Relaxed structures: Fm-3m SrTe(100) on F-43m BAs(100)

2 cells of SrTe(100) on 4 of BAs(100), with [010] along [011]; the film is strained by +1.2% and +1.2% in the plane and −0.1% along its normal. The learned potential PET-MAD placed the film on the substrate, for up to three pairs of terminations. DFT then relaxed up to 6 Å on each side of the interface, with the rest of the substrate held and the rest of the film rigid, and the same atoms of each slab alone.

The interface (40 As, 40 B, 12 Sr and 12 Te atoms), relaxed in r2SCAN+rVV10:
104
Lattice="6.7606 0 0 0 6.7606 0 0 0 57.6" pbc="T T F"
As 3.379 2.132 7.093
As 3.378 4.646 7.093
B 2.387 1.756 8.83
B 4.371 1.759 8.833
B 2.39 5.006 8.837
B 4.367 5.01 8.838
As 1.796 0.002 9.714
As 4.967 0.004 9.711
As 1.741 3.38 9.849
As 5.02 3.385 9.848
B 0 0.001 10.857
B 0 3.382 10.969
B 3.382 0.001 11.088
B 3.381 3.38 11.151
As 0.001 1.676 12.153
As 0.001 5.089 12.153
As 3.381 1.679 12.259
As 3.381 5.082 12.259
B 1.69 1.69 13.397
B 5.07 1.69 13.397
B 1.69 5.07 13.397
B 5.07 5.07 13.397
As 1.69 0 14.592
As 5.07 0 14.592
As 1.69 3.38 14.592
As 5.07 3.38 14.592
B 0 0 15.787
B 3.38 0 15.787
B 0 3.38 15.787
B 3.38 3.38 15.787
As 0 1.69 16.982
As 3.38 1.69 16.982
As 0 5.07 16.982
As 3.38 5.07 16.982
B 1.69 1.69 18.178
B 5.07 1.69 18.178
B 1.69 5.07 18.178
B 5.07 5.07 18.178
As 1.69 0 19.373
As 5.07 0 19.373
As 1.69 3.38 19.373
As 5.07 3.38 19.373
B 0 0 20.568
B 3.38 0 20.568
B 0 3.38 20.568
B 3.38 3.38 20.568
As 0 1.69 21.763
As 3.38 1.69 21.763
As 0 5.07 21.763
As 3.38 5.07 21.763
B 1.69 1.69 22.958
B 5.07 1.69 22.958
B 1.69 5.07 22.958
B 5.07 5.07 22.958
As 1.69 0 24.153
As 5.07 0 24.153
As 1.69 3.38 24.153
As 5.07 3.38 24.153
B 0 0 25.348
B 3.38 0 25.348
B 0 3.38 25.348
B 3.38 3.38 25.348
As 0.002 1.69 26.526
As 3.374 1.69 26.487
As 0.01 5.07 26.568
As 3.379 5.07 26.598
B 1.727 1.69 27.687
B 5.028 1.69 27.658
B 1.663 5.069 27.826
B 5.108 5.07 27.796
As 5.081 0.052 28.933
As 5.081 3.326 28.934
As 1.701 0.047 28.982
As 1.701 3.331 28.983
B 0.013 0.871 29.72
B 0.013 2.506 29.719
B 3.419 0.01 30.176
B 3.419 3.369 30.178
As 3.802 1.688 31.328
As 3.248 5.071 31.256
Te 2.242 1.658 33.614
Sr 5.704 1.652 33.712
Te 5.618 5.032 33.822
Sr 2.156 5.034 34.011
Sr 2.379 1.652 37.149
Te 5.751 1.65 37.105
Sr 5.696 5.03 37.128
Te 2.328 5.032 37.229
Te 2.352 1.649 40.478
Sr 5.732 1.649 40.478
Sr 2.352 5.03 40.478
Te 5.732 5.03 40.478
Sr 2.352 1.649 43.813
Te 5.732 1.649 43.813
Te 2.352 5.03 43.813
Sr 5.732 5.03 43.813
Te 2.356 1.654 47.11
Te 5.736 5.035 47.11
Sr 5.74 1.654 47.152
Sr 2.359 5.035 47.152
Sr 2.356 1.653 50.356
Sr 5.736 5.033 50.356
Te 5.735 1.655 50.48
Te 2.354 5.035 50.48

The strained slab of Fm-3m SrTe(100) alone (12 Sr and 12 Te atoms), relaxed in r2SCAN+rVV10:
24
Lattice="6.7606 0 0 0 6.7606 0 0 0 30.24" pbc="T T F"
Te 2.358 1.638 6.785
Te 5.74 5.017 6.785
Sr 5.74 1.633 6.91
Sr 2.362 5.013 6.911
Sr 2.358 1.633 10.112
Sr 5.739 5.014 10.113
Te 5.739 1.635 10.155
Te 2.358 5.015 10.154
Te 2.356 1.632 13.453
Sr 5.736 1.632 13.453
Sr 2.356 5.012 13.453
Te 5.736 5.012 13.453
Sr 2.356 1.632 16.788
Te 5.736 1.632 16.788
Te 2.356 5.012 16.788
Sr 5.736 5.012 16.788
Te 2.36 1.637 20.085
Sr 5.744 1.637 20.127
Sr 2.364 5.017 20.127
Te 5.741 5.017 20.085
Sr 2.36 1.636 23.331
Sr 5.74 5.016 23.331
Te 5.739 1.638 23.455
Te 2.359 5.018 23.455

The interface (40 As, 40 B, 12 Sr and 12 Te atoms), relaxed in r2SCAN+rVV10:
104
Lattice="6.7606 0 0 0 6.7606 0 0 0 56" pbc="T T F"
B 3.373 3.38 6.934
B 3.384 0 7.163
As 0.004 2.063 7.833
As 0.002 4.701 7.835
As 3.384 1.738 8.016
As 3.382 5.024 8.016
B 1.58 1.749 9.168
B 5.19 1.747 9.171
B 1.578 5.013 9.17
B 5.188 5.011 9.172
As 1.65 0.001 10.301
As 5.112 0 10.303
As 1.713 3.381 10.41
As 5.05 3.379 10.411
B 0 0 11.54
B 3.38 0 11.493
B 0.001 3.38 11.565
B 3.381 3.38 11.587
As 0 1.69 12.737
As 3.38 1.69 12.737
As 0 5.07 12.737
As 3.38 5.07 12.737
B 1.69 1.69 13.932
B 5.07 1.69 13.932
B 1.69 5.07 13.932
B 5.07 5.07 13.932
As 1.69 0 15.127
As 5.07 0 15.127
As 1.69 3.38 15.127
As 5.07 3.38 15.127
B 0 0 16.322
B 3.38 0 16.322
B 0 3.38 16.322
B 3.38 3.38 16.322
As 0 1.69 17.517
As 3.38 1.69 17.517
As 0 5.07 17.517
As 3.38 5.07 17.517
B 1.69 1.69 18.712
B 5.07 1.69 18.712
B 1.69 5.07 18.712
B 5.07 5.07 18.712
As 1.69 0 19.907
As 5.07 0 19.907
As 1.69 3.38 19.907
As 5.07 3.38 19.907
B 0 0 21.103
B 3.38 0 21.103
B 0 3.38 21.103
B 3.38 3.38 21.103
As 0 1.69 22.298
As 3.38 1.69 22.298
As 0 5.07 22.298
As 3.38 5.07 22.298
B 1.69 1.69 23.493
B 5.07 1.69 23.493
B 1.69 5.07 23.493
B 5.07 5.07 23.493
As 1.69 0 24.688
As 5.07 0 24.688
As 1.69 3.38 24.688
As 5.07 3.38 24.688
B 0 3.399 25.88
B 3.38 3.391 25.885
B 0 6.741 25.881
B 3.38 6.748 25.885
As 3.379 1.689 27.031
As 6.76 1.69 27.003
As 0 5.07 27.14
As 3.38 5.069 27.122
B 1.666 1.688 28.197
B 5.092 1.688 28.197
B 1.71 5.069 28.382
B 5.05 5.069 28.383
As 1.612 0.078 29.503
As 5.145 0.079 29.503
As 1.611 3.298 29.504
As 5.146 3.298 29.504
B 3.378 0.852 30.318
B 3.378 2.522 30.3
Sr 6.749 1.68 32.142
Sr 3.36 5.059 32.368
Te 3.371 1.676 32.614
Te 6.742 5.061 32.604
Te 3.358 5.047 35.749
Te 6.74 1.67 35.76
Sr 6.738 5.049 35.8
Sr 3.358 1.666 35.917
Te 3.358 1.668 39.132
Sr 6.738 1.668 39.132
Sr 3.358 5.048 39.132
Te 6.738 5.048 39.132
Sr 3.358 1.668 42.467
Te 6.738 1.668 42.467
Te 3.358 5.048 42.467
Sr 6.738 5.048 42.467
Te 3.362 1.672 45.764
Sr 6.746 1.672 45.807
Sr 3.365 5.053 45.807
Te 6.742 5.053 45.764
Sr 3.362 1.671 49.01
Sr 6.742 5.051 49.01
Te 6.741 1.673 49.134
Te 3.361 5.053 49.134
